Relaxed structures from a DFT study of these cases:
- Sn on Ga's site with added F near the interface of amorphous SiO2 on amorphous InGaZnO4 (model 2)
- Sn on Ga's site near the interface of amorphous SiO2 on amorphous InGaZnO4 (model 2)

They can include metastable forms and reference structures, such as a clean host or a free molecule. Learned potentials proposed many of the starting structures, and made any amorphous part.

A periodic cell (FGa19In20O150Si35SnZn20, charge +2), relaxed in HSE06:
246
Lattice="11 0 0 0 11 0 0 0 26.7144" pbc="T T T"
In 8.359 5.745 0.048
In 10.998 9.038 0.007
O 3.499 9.08 0.023
Zn 9.02 1.162 0.176
O 6.971 1.444 0.158
Zn 10.724 3.524 0.588
O 7.219 3.941 0.561
O 6.677 6.892 0.702
Zn 5.86 0.114 0.855
O 6.783 9.447 0.892
O 9.746 10.551 0.944
Ga 2.551 10.509 1.036
Zn 2.701 7.571 1.15
O 9.787 7.847 1.286
Zn 2.369 2.577 1.671
O 3.978 6.286 1.731
O 4.23 0.007 1.76
O 9.541 2.405 1.771
O 1.51 9.153 1.79
O 1.013 4.071 2.005
O 1.633 0.855 2.089
O 9.072 5.351 2.05
In 8.517 9.235 2.192
Zn 10.744 6.554 2.291
Zn 10.569 0.738 2.372
In 7.919 3.449 2.565
In 5.754 6.675 2.577
O 3.492 3.325 2.999
O 1.502 6.814 2.959
In 2.867 5.261 3.183
O 6.632 2.051 3.401
O 7.48 7.666 3.42
Ga 4.572 10.274 3.436
O 8.963 10.807 3.498
O 6.784 5.099 3.644
Ga 1.697 8.565 3.604
In 0.1 3.582 3.781
Ga 8.518 6.017 3.775
O 3.581 8.761 3.761
O 6.355 10.217 3.802
Zn 4.825 2.408 4.01
Zn 1.936 0.739 4.099
Ga 7.421 0.667 4.345
O 0.239 1.626 4.263
O 9.187 4.056 4.359
O 10.077 6.74 4.403
O 3.845 0.627 4.485
O 4.446 6.25 4.47
O 0.951 9.967 4.593
Zn 10.128 0.101 5.106
O 1.557 4.63 5.092
Zn 6.905 8.693 5.089
Ga 5.777 5.147 5.313
Ga 3.755 7.694 5.513
O 8.634 1.323 5.622
O 4.612 3.658 5.606
O 1.843 7.758 5.567
In 0.296 6.342 6.04
O 5.064 8.99 6.023
Ga 2.812 3.652 6.126
O 6.67 6.739 6.133
O 8.323 9.572 6.092
O 6.167 0.983 6.31
In 9.007 3.236 6.336
O 7.074 4.239 6.424
Ga 1.134 9.475 6.435
In 4.336 0.042 6.477
O 2.514 1.833 6.497
O 0.04 10.976 6.896
O 9.582 5.342 7.05
Zn 7.875 0.386 7.246
O 3.99 6.707 7.189
Zn 6.168 2.708 7.269
O 10.857 3.028 7.307
Ga 7.791 5.828 7.287
O 2.729 9.862 7.254
Ga 0.876 1.517 7.384
O 10.923 8.321 7.432
Zn 5.629 7.755 7.522
Ga 9.127 8.843 7.521
O 2.856 4.109 7.904
O 8.07 2.297 8.155
O 1.062 6.106 8.202
Ga 2.935 5.899 8.427
O 8.259 7.438 8.353
Zn 10.863 4.565 8.485
O 4.461 0.539 8.604
Zn 3.356 2.285 8.567
O 8.509 10.139 8.745
O 7.196 5.321 9.029
O 1.578 1.578 9.096
O 5.357 3.034 9.056
O 5.462 8.677 9.149
In 3.578 9.59 9.113
Ga 0.646 7.789 9.239
O 2.626 7.637 9.666
Ga 8.628 2.766 9.829
Ga 8.707 6.246 9.85
Ga 5.732 4.646 9.867
O 0.594 9.545 10.01
Zn 9.967 10.613 9.955
O 9.562 4.445 10.105
O 3.9 5.375 10.101
In 7.23 9.035 10.168
In 5.54 1.234 10.288
O 9.951 1.563 10.33
O 10.33 7.075 10.288
Ga 0.728 2.001 10.616
F 3.599 2.396 10.784
O 3.016 10.671 10.796
O 7.351 2.345 11.12
O 6.637 10.734 11.097
O 1.191 3.737 11.201
O 7.848 7.256 11.185
Ga 3.515 7.216 11.33
Sn 3.107 4.146 11.584
O 6.022 4.894 11.626
O 9.062 9.853 11.594
O 4.173 10.971 11.577
Zn 10.611 4.793 11.908
In 1.345 10.046 11.904
O 5.1 7.869 12.06
O 0.897 1.066 12.181
In 7.984 0.622 12.349
In 9.594 8.01 12.345
O 2.558 8.396 12.438
O 2.707 5.88 12.475
Zn 6.469 3.45 12.833
In 6.637 6.523 12.802
O 10.673 6.384 12.92
O 4.185 3.698 13.152
In 4.253 9.556 13.197
Zn 1.312 7.122 13.476
O 6.45 1.671 13.553
O 10.119 3.615 13.562
O 0.268 9.095 13.593
O 7.786 4.821 13.669
O 9.362 0.851 13.878
In 0.365 1.996 13.912
O 8.081 7.7 13.888
O 2.438 10.5 13.989
In 3.571 5.202 14.393
O 5.625 10.397 14.393
O 5.318 6.386 14.505
Si 8.97 4.212 14.593
O 1.971 2.974 14.736
Si 1.173 9.881 14.727
Si 5.71 0.939 14.821
O 4.262 1.585 15.176
O 2.195 6.545 15.219
O 0.241 0.12 15.278
Si 9.577 0.05 15.272
O 8.859 9.644 15.326
O 8.245 3.038 15.436
Si 8.143 8.206 15.425
Si 3.12 2.523 15.771
O 9.722 5.081 15.753
O 4.035 8.288 15.767
Si 5.329 7.298 15.86
O 6.634 8.187 16.016
O 1.466 8.933 15.984
O 6.608 1.162 16.165
O 3.875 4.003 16.181
Si 2.551 7.775 16.241
O 8.99 7.378 16.5
O 9.186 0.889 16.562
Si 7.962 1.937 16.57
O 5.058 6.216 17.028
O 2.468 1.946 17.099
Si 9.348 5.925 17.094
Si 4.62 4.732 17.487
O 2.588 7.439 17.786
O 5.891 3.885 17.91
O 8.111 5.229 17.876
O 8.029 2.566 18.041
O 10.518 6.139 18.181
O 0.485 0.73 18.313
Si 1.768 1.721 18.523
Si 7.384 3.948 18.545
O 3.581 4.785 18.684
O 1.274 3.114 19.171
O 9.832 9.688 19.285
Si 2.544 7.847 19.356
O 2.871 1.002 19.467
Si 10.752 0.01 19.569
O 3.002 9.365 19.583
Si 10.804 6.49 19.75
O 1.061 7.494 19.846
O 7.394 3.972 20.145
Si 3.72 5.333 20.217
O 3.555 6.926 20.186
O 9.813 1.076 20.355
Si 2.567 10.702 20.389
O 0.076 5.068 20.489
O 9.627 7.35 20.466
Si 1.169 3.871 20.603
Si 9.248 8.918 20.631
O 0.973 10.616 20.572
O 5.174 5.104 20.783
O 2.575 4.556 21.025
O 7.659 8.988 20.971
Si 6.478 4.425 21.403
O 0.884 2.731 21.708
Si 9.328 0.529 21.806
O 9.8 9.928 21.834
O 3.261 10.885 21.813
O 7.713 0.478 21.892
O 5.581 9.849 22.236
Si 7.174 9.96 22.202
O 5.956 3.158 22.256
O 7.258 5.501 22.28
Si 4.381 10.657 22.937
O 9.973 1.449 22.958
Si 0.395 2.208 23.145
O 9.562 4.977 23.388
O 8.801 7.392 23.365
O 4.98 1.042 23.511
Si 8.217 5.883 23.515
Si 5.371 2.594 23.632
O 7.768 9.687 23.695
O 1.344 1.197 24.003
O 3.997 3.332 24.152
O 0.421 3.459 24.15
O 3.769 9.828 24.173
O 0.914 5.973 24.259
Si 8.834 8.66 24.364
Si 10.74 4.871 24.458
O 6.5 2.851 24.775
O 3.221 7.299 24.758
O 10.262 9.188 24.818
O 7.509 5.646 24.916
Si 2.049 6.344 25.347
Si 3.971 8.654 25.255
O 5.564 8.378 25.403
Si 1.19 1.27 25.622
Si 3.474 3.504 25.666
O 8.144 8.172 25.782
O 2.758 4.934 25.87
O 10.201 4.892 26.013
O 10.788 1.849 26.18
O 2.384 2.35 26.209
O 1.5 10.81 26.237
Si 6.36 2.904 26.384
Si 6.709 8.236 26.506
O 1.318 7.133 26.558
O 4.749 3.163 26.655

A periodic cell (FGa19In20O150Si35SnZn20, charge +1, net moment 1 μB), relaxed in HSE06:
246
Lattice="11 0 0 0 11 0 0 0 26.7144" pbc="T T T"
In 8.345 5.686 0.045
O 6.948 1.409 0.137
In 10.992 9.038 0.057
O 3.538 9.06 0.111
Zn 9.004 1.151 0.19
O 7.22 3.899 0.539
Zn 10.713 3.506 0.605
O 6.729 6.87 0.73
Zn 5.858 0.09 0.895
O 6.799 9.432 0.911
O 9.736 10.555 0.971
Ga 2.544 10.518 1.065
Zn 2.683 7.571 1.204
O 9.791 7.867 1.349
Zn 2.341 2.581 1.702
O 3.981 6.276 1.718
O 4.217 0.034 1.78
O 9.507 2.399 1.759
O 1.482 9.171 1.803
O 0.984 4.074 2.023
O 1.608 0.861 2.103
O 9.057 5.336 2.059
In 8.513 9.246 2.248
Zn 10.726 6.531 2.315
Zn 10.534 0.754 2.41
In 7.903 3.439 2.589
In 5.748 6.678 2.582
O 1.499 6.822 2.944
O 3.487 3.343 2.992
In 2.864 5.272 3.194
O 6.597 2.052 3.399
O 7.472 7.667 3.438
Ga 4.544 10.288 3.455
O 8.919 10.842 3.525
O 6.766 5.095 3.632
Ga 1.641 8.57 3.622
In 0.083 3.612 3.816
Ga 8.5 6.007 3.791
O 3.532 8.783 3.756
O 6.33 10.226 3.795
Zn 4.798 2.421 4.026
Zn 1.892 0.742 4.117
O 0.205 1.646 4.269
Ga 7.358 0.694 4.409
O 9.161 4.048 4.382
O 4.434 6.275 4.434
O 10.072 6.709 4.419
O 3.801 0.646 4.482
O 0.894 9.982 4.588
Zn 10.076 0.121 5.137
O 1.536 4.643 5.102
Zn 6.88 8.705 5.099
Ga 5.748 5.165 5.305
Ga 3.721 7.729 5.481
O 4.574 3.683 5.611
O 1.789 7.774 5.559
O 8.61 1.351 5.658
O 5.034 9.022 6.009
In 0.244 6.338 6.11
O 6.649 6.747 6.095
O 8.292 9.602 6.099
O 6.13 1.018 6.242
Ga 2.779 3.676 6.152
In 9.013 3.247 6.4
O 7.049 4.238 6.385
Ga 1.081 9.482 6.435
In 4.298 0.075 6.473
O 2.496 1.859 6.516
O 0.01 10.991 6.899
O 9.563 5.301 7.095
O 3.969 6.718 7.085
O 2.68 9.906 7.232
Zn 7.8 0.403 7.271
Zn 6.105 2.751 7.268
Ga 7.762 5.817 7.259
Ga 0.877 1.497 7.426
O 10.847 3.008 7.435
O 10.855 8.35 7.438
Zn 5.604 7.748 7.501
Ga 9.034 8.86 7.562
O 2.812 4.154 7.921
O 7.945 2.303 8.146
O 1.044 6.122 8.196
O 8.201 7.408 8.299
Ga 2.941 5.976 8.376
O 4.475 0.553 8.58
Zn 3.332 2.338 8.614
Zn 10.953 4.52 8.682
O 8.314 10.123 8.777
O 7.116 5.312 8.972
O 1.66 1.44 9.12
O 5.238 3.09 9.069
O 5.382 8.654 9.127
In 3.553 9.671 9.092
Ga 0.611 7.822 9.218
O 2.552 7.782 9.573
Ga 8.578 2.713 9.803
Ga 8.625 6.217 9.803
Ga 5.663 4.72 9.899
O 4.058 5.704 9.919
O 0.441 9.568 10.05
Zn 9.77 10.577 10.012
O 9.928 1.502 10.074
O 9.374 4.421 10.149
O 10.264 7.08 10.209
In 7.022 9.015 10.306
In 5.457 1.366 10.354
Ga 0.624 1.956 10.515
O 0.855 3.805 10.766
O 7.372 2.131 11.106
O 3.353 10.522 11.068
O 3.592 0.933 11.239
Ga 3.666 7.171 11.175
O 7.828 7.215 11.156
O 6.078 10.602 11.335
Sn 2.84 3.979 11.4
O 8.733 9.779 11.544
O 6.178 4.912 11.635
F 4.653 2.996 11.72
In 1.396 10.08 11.801
Zn 10.446 4.682 11.946
O 5.221 7.916 11.976
O 0.799 1.078 12.11
In 9.621 7.967 12.221
O 2.98 5.789 12.313
O 2.633 8.341 12.279
In 7.59 0.379 12.518
Zn 6.87 3.438 12.659
O 10.751 6.34 12.798
In 6.683 6.501 12.814
In 4.32 9.646 12.902
Zn 1.414 7.084 13.235
O 2.478 3.486 13.309
O 0.277 9.058 13.39
O 6.338 1.859 13.587
O 10.281 3.462 13.614
O 8.042 4.749 13.621
O 8.171 7.627 13.827
O 2.416 10.503 13.813
O 8.996 0.645 13.891
In 0.901 2.131 13.871
O 5.607 10.523 14.199
In 3.392 5.06 14.307
O 5.247 6.181 14.416
Si 1.132 9.874 14.549
Si 9.138 4.081 14.626
Si 5.654 1.028 14.797
O 0.173 0.085 15.062
O 2.136 6.52 15.1
O 4.188 1.6 15.201
Si 9.529 10.954 15.209
Si 8.167 8.095 15.378
O 9.003 9.457 15.423
O 8.317 2.992 15.497
O 4.023 8.22 15.583
O 1.681 2.54 15.659
Si 5.293 7.212 15.7
O 9.87 4.985 15.779
O 6.586 8.139 15.761
O 1.466 8.94 15.807
O 6.587 1.128 16.126
Si 3.18 2.429 16.129
Si 2.529 7.769 16.078
O 3.879 4.004 16.168
O 8.808 7.169 16.505
O 9.177 0.753 16.554
Si 7.982 1.83 16.557
O 5.099 6.23 16.966
Si 9.404 5.805 17.1
Si 4.671 4.753 17.443
O 3.151 1.928 17.642
O 2.591 7.502 17.645
O 5.943 3.897 17.846
O 8.277 5.026 17.949
O 7.965 2.392 18.064
O 10.568 6.189 18.15
O 0.755 0.781 18.404
Si 7.406 3.815 18.546
O 3.661 4.831 18.668
Si 2.024 1.762 18.784
Si 2.593 7.914 19.212
O 9.884 9.773 19.248
O 1.419 3.18 19.255
O 3.008 9.449 19.454
Si 10.867 0.048 19.56
Si 10.865 6.55 19.709
O 1.141 7.529 19.77
O 2.912 1.073 19.948
O 3.654 7.039 20.033
O 7.348 3.858 20.147
Si 3.8 5.45 20.169
O 9.938 1.131 20.344
O 9.704 7.429 20.432
O 0.132 5.144 20.484
Si 2.575 10.602 20.516
Si 9.305 8.991 20.592
O 0.98 10.509 20.618
Si 1.262 3.989 20.65
O 5.251 5.239 20.758
O 7.716 9.049 20.95
O 2.65 4.736 21.033
Si 6.488 4.445 21.384
Si 9.404 0.589 21.782
O 0.981 2.871 21.78
O 9.834 9.98 21.821
O 7.786 0.534 21.886
O 3.213 10.483 21.963
O 7.348 5.477 22.238
Si 7.263 10.008 22.207
O 5.874 3.242 22.261
O 5.673 9.878 22.293
O 10.041 1.517 22.932
Si 4.424 10.601 22.997
Si 0.457 2.269 23.172
O 4.883 1.094 23.385
O 9.611 4.983 23.404
O 8.821 7.395 23.368
Si 8.257 5.878 23.505
Si 5.305 2.621 23.613
O 7.855 9.722 23.699
O 1.38 1.226 24.019
O 3.949 3.354 24.175
O 0.463 3.48 24.226
O 0.933 6.002 24.284
O 3.923 9.891 24.346
Si 8.878 8.657 24.378
Si 10.769 4.893 24.495
O 6.448 2.809 24.757
O 3.22 7.341 24.789
O 10.31 9.162 24.843
O 7.526 5.626 24.892
Si 4.016 8.643 25.347
Si 2.058 6.374 25.381
O 5.592 8.291 25.456
Si 1.199 1.276 25.64
Si 3.457 3.523 25.699
O 8.176 8.168 25.789
O 2.764 4.964 25.904
O 10.214 4.905 26.041
O 10.782 1.832 26.186
O 2.366 2.376 26.245
O 1.532 10.816 26.242
Si 6.341 2.87 26.372
Si 6.756 8.213 26.538
O 1.315 7.149 26.587
O 4.742 3.163 26.664

A periodic cell (FGa19In20O150Si35SnZn20), relaxed in HSE06:
246
Lattice="11 0 0 0 11 0 0 0 26.7144" pbc="T T T"
In 8.382 5.7 0.044
In 0.028 9.041 0.047
O 6.978 1.417 0.143
O 3.558 9.058 0.117
Zn 9.036 1.147 0.193
O 7.234 3.918 0.547
Zn 10.739 3.507 0.61
O 6.743 6.873 0.718
Zn 5.907 0.099 0.93
O 6.856 9.444 0.892
O 9.783 10.553 0.961
Ga 2.568 10.531 1.09
Zn 2.714 7.577 1.229
O 9.812 7.856 1.315
O 9.525 2.396 1.732
Zn 2.359 2.575 1.742
O 4.018 6.271 1.727
O 4.259 0.018 1.786
O 1.502 9.179 1.809
O 1.012 4.075 2.024
O 9.092 5.335 2.041
O 1.665 0.856 2.144
In 8.552 9.236 2.244
Zn 10.762 6.556 2.32
Zn 10.589 0.755 2.407
In 7.933 3.433 2.583
In 5.784 6.671 2.589
O 1.544 6.842 2.934
O 3.519 3.343 3.014
In 2.892 5.277 3.205
O 6.631 2.027 3.368
O 7.514 7.649 3.423
Ga 4.587 10.262 3.46
O 8.954 10.827 3.505
O 6.794 5.087 3.632
Ga 1.696 8.591 3.635
O 3.586 8.75 3.737
In 0.117 3.629 3.831
Ga 8.545 5.995 3.784
O 6.38 10.193 3.777
Zn 4.838 2.393 4.02
O 0.18 1.648 4.199
Zn 1.941 0.833 4.261
Ga 7.391 0.675 4.401
O 9.182 4.075 4.354
O 10.127 6.722 4.376
O 3.892 0.616 4.503
O 4.462 6.252 4.461
O 0.968 10.005 4.614
Zn 10.104 0.109 5.115
O 1.581 4.674 5.074
Zn 6.929 8.685 5.108
Ga 5.788 5.155 5.314
Ga 3.758 7.695 5.509
O 8.657 1.381 5.605
O 4.625 3.649 5.608
O 1.845 7.777 5.558
O 5.065 8.987 5.997
Ga 2.808 3.632 6.096
In 0.285 6.368 6.099
O 6.68 6.78 6.083
O 8.374 9.597 6.056
O 6.202 0.972 6.213
O 2.337 1.843 6.212
In 9.027 3.288 6.377
O 7.081 4.275 6.408
In 4.387 0.015 6.492
Ga 1.143 9.517 6.457
O 0.019 0.003 6.89
O 9.577 5.382 7.005
O 3.999 6.679 7.147
Zn 7.901 0.434 7.245
Zn 6.142 2.723 7.225
Ga 0.87 1.557 7.344
Ga 7.795 5.886 7.264
O 2.742 9.897 7.266
O 10.874 3.09 7.353
O 10.948 8.366 7.445
Zn 5.619 7.724 7.538
Ga 9.144 8.902 7.528
O 2.844 4.085 7.864
O 8.005 2.298 8.074
O 1.083 6.137 8.206
O 8.303 7.484 8.32
Ga 2.946 5.886 8.396
O 4.453 0.645 8.554
Zn 10.938 4.567 8.675
O 8.468 10.187 8.732
Zn 3.358 2.428 8.795
O 6.969 5.597 8.935
O 1.628 1.498 9.02
O 5.427 3.086 9.012
O 5.473 8.823 9.04
In 3.563 9.741 9.168
Ga 0.674 7.85 9.262
O 2.635 7.749 9.629
Ga 8.559 2.747 9.75
Ga 5.683 4.704 9.836
Ga 8.671 6.242 9.821
O 9.318 4.461 9.864
O 3.911 5.45 10.038
O 0.631 9.623 10.038
Zn 9.965 10.635 9.955
O 9.944 1.586 10.063
O 10.303 7.16 10.249
In 7.18 9.031 10.162
In 5.347 1.337 10.382
Ga 0.654 2.131 10.419
O 1.015 3.96 10.681
O 3.637 2.489 10.841
O 3.53 10.662 11.024
O 7.356 2.132 11.064
Ga 3.568 7.248 11.223
O 7.862 7.238 11.178
O 6.182 10.605 11.28
O 8.842 9.825 11.446
Sn 2.905 4.128 11.527
O 6.266 4.819 11.556
O 5.245 7.822 11.8
In 1.597 10.29 11.796
O 0.808 1.217 11.974
In 9.632 7.983 12.249
O 2.858 5.963 12.348
In 7.767 0.463 12.351
O 2.72 8.543 12.421
Zn 0.064 4.622 12.533
In 4.593 9.683 12.57
Zn 6.726 3.402 12.765
In 6.633 6.444 12.778
O 10.814 6.427 12.912
F 4.445 3.912 13.121
O 1.877 3.841 13.257
Zn 1.418 7.331 13.322
O 0.238 9.164 13.328
O 6.219 1.693 13.424
O 10.17 3.225 13.667
O 7.896 4.556 13.845
O 8.13 7.513 13.849
In 0.957 1.983 13.901
O 1.988 10.992 13.919
O 8.374 10.994 14.165
O 5.215 10.482 14.272
In 3.295 5.155 14.352
O 5.167 6.372 14.394
Si 0.883 10.029 14.57
Si 5.469 0.999 14.696
Si 9.067 3.848 14.72
O 4.069 1.775 15.04
O 2.098 6.656 15.133
O 10.779 0.056 15.177
Si 8.108 7.85 15.439
Si 9.223 10.6 15.425
O 8.402 2.671 15.613
O 1.639 2.678 15.665
Si 5.226 7.354 15.702
O 3.976 8.375 15.691
O 9.19 9.01 15.702
O 9.886 4.767 15.815
O 6.563 8.224 15.78
O 1.42 9.086 15.752
O 6.308 1.157 16.077
Si 3.141 2.521 16.105
Si 2.474 7.924 16.087
O 3.828 4.095 16.204
O 8.425 6.703 16.512
Si 7.75 1.603 16.63
O 8.726 0.331 16.763
O 4.992 6.352 16.96
Si 9.4 5.586 17.128
Si 4.715 4.84 17.41
O 3.152 1.915 17.584
O 6.093 4.082 17.617
O 2.441 7.608 17.648
O 7.668 2.173 18.137
O 8.58 4.654 18.15
O 10.531 6.272 18.074
O 0.752 0.798 18.399
Si 7.365 3.692 18.546
Si 2.04 1.774 18.743
O 3.853 4.764 18.747
O 1.441 3.197 19.213
Si 2.532 7.944 19.218
O 9.924 9.776 19.254
O 2.961 9.468 19.499
Si 10.867 0.078 19.566
Si 10.821 6.556 19.657
O 1.106 7.517 19.816
O 2.935 1.098 19.911
O 3.64 7.055 19.956
O 7.097 3.814 20.113
Si 3.807 5.484 20.202
O 9.903 1.144 20.333
O 0.074 5.124 20.396
O 9.659 7.428 20.394
Si 2.574 10.656 20.531
Si 1.233 4.004 20.603
Si 9.302 8.999 20.578
O 0.977 10.607 20.661
O 7.712 9.078 20.936
O 2.591 4.796 20.995
O 5.175 5.356 20.991
Si 6.417 4.447 21.426
O 0.975 2.886 21.745
Si 9.409 0.594 21.784
O 9.834 9.983 21.814
O 7.793 0.546 21.916
O 3.231 10.562 21.969
O 7.42 5.394 22.22
Si 7.269 10.016 22.214
O 5.833 3.223 22.291
O 5.678 9.89 22.303
O 10.071 1.518 22.923
Si 4.431 10.607 23.019
Si 0.489 2.274 23.154
O 8.824 7.383 23.337
O 9.678 4.992 23.387
O 4.906 1.076 23.469
Si 8.301 5.85 23.488
Si 5.304 2.614 23.659
O 7.871 9.705 23.695
O 1.408 1.227 24.008
O 3.949 3.35 24.207
O 0.515 3.483 24.208
O 0.984 6 24.293
O 3.9 9.856 24.329
Si 8.898 8.634 24.362
Si 10.82 4.892 24.494
O 6.462 2.829 24.778
O 3.273 7.311 24.813
O 10.332 9.132 24.826
O 7.58 5.596 24.879
Si 2.095 6.367 25.405
Si 4.039 8.636 25.359
O 5.623 8.323 25.451
Si 1.222 1.275 25.634
Si 3.469 3.515 25.735
O 8.198 8.138 25.768
O 2.781 4.956 25.946
O 10.252 4.901 26.031
O 10.803 1.835 26.163
O 1.559 10.82 26.247
O 2.382 2.367 26.256
Si 6.362 2.877 26.393
Si 6.786 8.219 26.533
O 1.349 7.158 26.595
O 4.76 3.153 26.689

A periodic cell (FGa19In20O150Si35SnZn20), relaxed in HSE06:
246
Lattice="11 0 0 0 11 0 0 0 26.7144" pbc="T T T"
O 6.966 1.403 0.124
In 8.36 5.689 0.05
In 0.008 9.036 0.066
O 3.54 9.047 0.122
Zn 9.027 1.145 0.202
O 7.236 3.894 0.53
Zn 10.726 3.507 0.611
O 6.726 6.861 0.728
Zn 5.889 0.096 0.919
O 6.825 9.432 0.899
O 9.761 10.55 0.977
Ga 2.558 10.52 1.098
Zn 2.689 7.56 1.219
O 9.791 7.857 1.337
O 9.517 2.393 1.746
Zn 2.355 2.562 1.726
O 3.991 6.257 1.716
O 4.248 0.013 1.787
O 1.484 9.167 1.809
O 1.005 4.062 2.02
O 9.076 5.326 2.05
O 1.653 0.849 2.15
Zn 10.732 6.552 2.34
In 8.521 9.236 2.256
Zn 10.572 0.743 2.424
In 7.915 3.422 2.587
In 5.755 6.658 2.59
O 1.519 6.828 2.939
O 3.523 3.336 2.982
In 2.869 5.259 3.196
O 6.623 2.016 3.386
O 7.49 7.638 3.429
Ga 4.578 10.254 3.462
O 8.937 10.82 3.525
O 6.775 5.071 3.623
Ga 1.677 8.578 3.635
O 3.568 8.745 3.732
In 0.094 3.608 3.816
Ga 8.516 5.981 3.792
O 6.371 10.189 3.778
Zn 4.822 2.389 4.011
O 0.166 1.633 4.216
Zn 1.925 0.814 4.263
Ga 7.375 0.668 4.431
O 9.169 4.055 4.367
O 4.45 6.244 4.438
O 10.092 6.704 4.403
O 3.878 0.611 4.499
O 0.949 9.989 4.614
Zn 10.088 0.084 5.135
O 1.559 4.646 5.067
Zn 6.923 8.679 5.104
Ga 5.764 5.136 5.31
Ga 3.744 7.687 5.491
O 8.646 1.355 5.646
O 4.594 3.643 5.594
O 1.827 7.761 5.557
O 5.054 8.985 5.981
Ga 2.785 3.616 6.102
In 0.265 6.344 6.108
O 6.67 6.741 6.084
O 8.35 9.579 6.078
O 6.197 0.958 6.231
O 2.34 1.818 6.241
In 9.039 3.257 6.394
O 7.074 4.237 6.376
In 4.361 0.021 6.491
Ga 1.121 9.488 6.457
O 0.008 10.975 6.901
O 9.583 5.318 7.062
O 4.011 6.658 7.102
Zn 6.158 2.707 7.229
Zn 7.888 0.417 7.289
Ga 7.792 5.832 7.253
O 2.724 9.884 7.257
Ga 0.876 1.508 7.374
O 10.868 3.032 7.409
O 10.907 8.342 7.44
Zn 5.62 7.739 7.499
Ga 9.089 8.87 7.563
O 2.803 4.084 7.866
O 8.034 2.311 8.13
O 1.071 6.109 8.177
O 8.251 7.422 8.298
Ga 2.946 5.905 8.369
O 4.444 0.62 8.551
Zn 10.996 4.514 8.685
Zn 3.34 2.431 8.791
O 8.397 10.146 8.768
O 5.377 3.082 8.969
O 7.139 5.362 8.961
O 5.441 8.759 9.046
O 1.636 1.436 9.052
Ga 0.663 7.833 9.232
In 3.557 9.716 9.161
O 2.607 7.735 9.558
Ga 8.575 2.739 9.82
Ga 5.675 4.686 9.815
Ga 8.675 6.226 9.807
O 3.953 5.518 9.962
O 0.531 9.592 10.041
Zn 9.858 10.598 10.004
O 9.437 4.434 10.134
O 9.938 1.548 10.175
O 10.306 7.108 10.213
In 5.352 1.334 10.348
In 7.04 9.001 10.305
Ga 0.68 2.028 10.476
O 1.037 3.882 10.671
O 3.649 2.481 10.831
O 3.493 10.601 11.017
O 7.304 2.17 11.071
Ga 3.648 7.189 11.147
O 7.865 7.199 11.168
O 6.122 10.651 11.318
O 8.753 9.791 11.505
Sn 2.886 4.053 11.602
O 6.136 4.85 11.552
O 5.271 7.906 11.809
In 1.567 10.191 11.751
Zn 10.599 4.698 11.943
O 0.901 1.178 12.075
In 9.638 7.993 12.245
O 2.987 5.886 12.331
O 2.677 8.378 12.287
In 7.7 0.479 12.393
In 4.393 9.695 12.72
Zn 6.638 3.439 12.761
O 10.77 6.366 12.81
In 6.643 6.466 12.774
F 4.529 3.784 13.23
Zn 1.429 7.155 13.237
O 1.976 3.797 13.34
O 0.3 9.107 13.337
O 6.293 1.72 13.518
O 10.105 3.468 13.547
O 7.849 4.772 13.679
O 8.133 7.638 13.82
O 2.415 10.573 13.781
O 9.019 0.683 13.861
In 0.753 2.174 13.879
O 5.508 10.42 14.239
In 3.362 5.103 14.36
O 5.206 6.352 14.388
Si 1.143 9.925 14.498
Si 9.005 4.092 14.596
Si 5.618 0.932 14.773
O 0.161 0.117 15.034
O 2.142 6.606 15.112
O 4.193 1.586 15.202
Si 9.524 10.971 15.179
Si 8.159 8.11 15.368
O 8.993 9.479 15.387
O 8.211 2.983 15.47
O 1.668 2.47 15.637
Si 5.284 7.284 15.723
O 4.03 8.306 15.73
O 9.79 4.955 15.752
O 1.465 9.017 15.788
O 6.61 8.16 15.851
O 6.574 1.052 16.091
Si 3.162 2.398 16.112
Si 2.517 7.846 16.101
O 3.815 3.995 16.187
O 9.168 0.776 16.524
Si 7.934 1.809 16.529
O 8.861 7.196 16.48
O 5.074 6.218 16.935
Si 9.371 5.8 17.073
Si 4.632 4.754 17.428
O 3.135 1.902 17.633
O 2.494 7.523 17.665
O 5.894 3.883 17.834
O 8.217 5.041 17.913
O 7.918 2.387 18.035
O 10.532 6.138 18.152
O 0.741 0.763 18.416
Si 7.364 3.816 18.512
O 3.645 4.842 18.674
Si 2.016 1.746 18.775
O 1.408 3.165 19.25
Si 2.54 7.908 19.229
O 9.884 9.752 19.261
O 2.96 9.44 19.483
Si 10.853 0.038 19.573
Si 10.828 6.516 19.706
O 1.096 7.504 19.803
O 2.902 1.066 19.95
O 3.616 7.04 20.043
O 7.317 3.869 20.117
Si 3.779 5.452 20.174
O 9.906 1.113 20.348
O 9.661 7.4 20.422
O 0.105 5.113 20.487
Si 2.555 10.607 20.535
Si 1.248 3.969 20.646
Si 9.288 8.967 20.595
O 0.959 10.532 20.656
O 5.227 5.251 20.782
O 2.63 4.726 21.033
O 7.699 9.04 20.954
Si 6.476 4.446 21.372
Si 9.395 0.567 21.793
O 0.976 2.843 21.772
O 9.818 9.955 21.828
O 7.778 0.519 21.908
O 3.207 10.491 21.978
O 5.877 3.234 22.249
O 7.356 5.46 22.231
Si 7.254 9.992 22.22
O 5.663 9.865 22.306
O 10.047 1.49 22.939
Si 4.42 10.599 23.01
Si 0.463 2.249 23.173
O 4.89 1.09 23.386
O 9.626 4.976 23.393
O 8.826 7.383 23.362
Si 8.266 5.862 23.499
Si 5.315 2.619 23.608
O 7.851 9.699 23.708
O 1.39 1.212 24.023
O 3.962 3.354 24.172
O 0.472 3.47 24.212
O 0.947 5.991 24.281
Si 8.883 8.638 24.381
O 3.921 9.893 24.36
Si 10.781 4.884 24.489
O 6.463 2.805 24.746
O 3.229 7.339 24.787
O 10.312 9.147 24.848
O 7.543 5.606 24.888
Si 2.069 6.37 25.381
Si 4.02 8.641 25.359
O 5.598 8.293 25.457
Si 1.218 1.271 25.648
Si 3.472 3.519 25.699
O 8.179 8.138 25.784
O 2.78 4.961 25.9
O 10.225 4.896 26.032
O 10.801 1.831 26.183
O 2.385 2.371 26.239
O 1.552 10.817 26.26
Si 6.361 2.865 26.363
Si 6.761 8.206 26.54
O 1.327 7.144 26.585
O 4.761 3.158 26.654
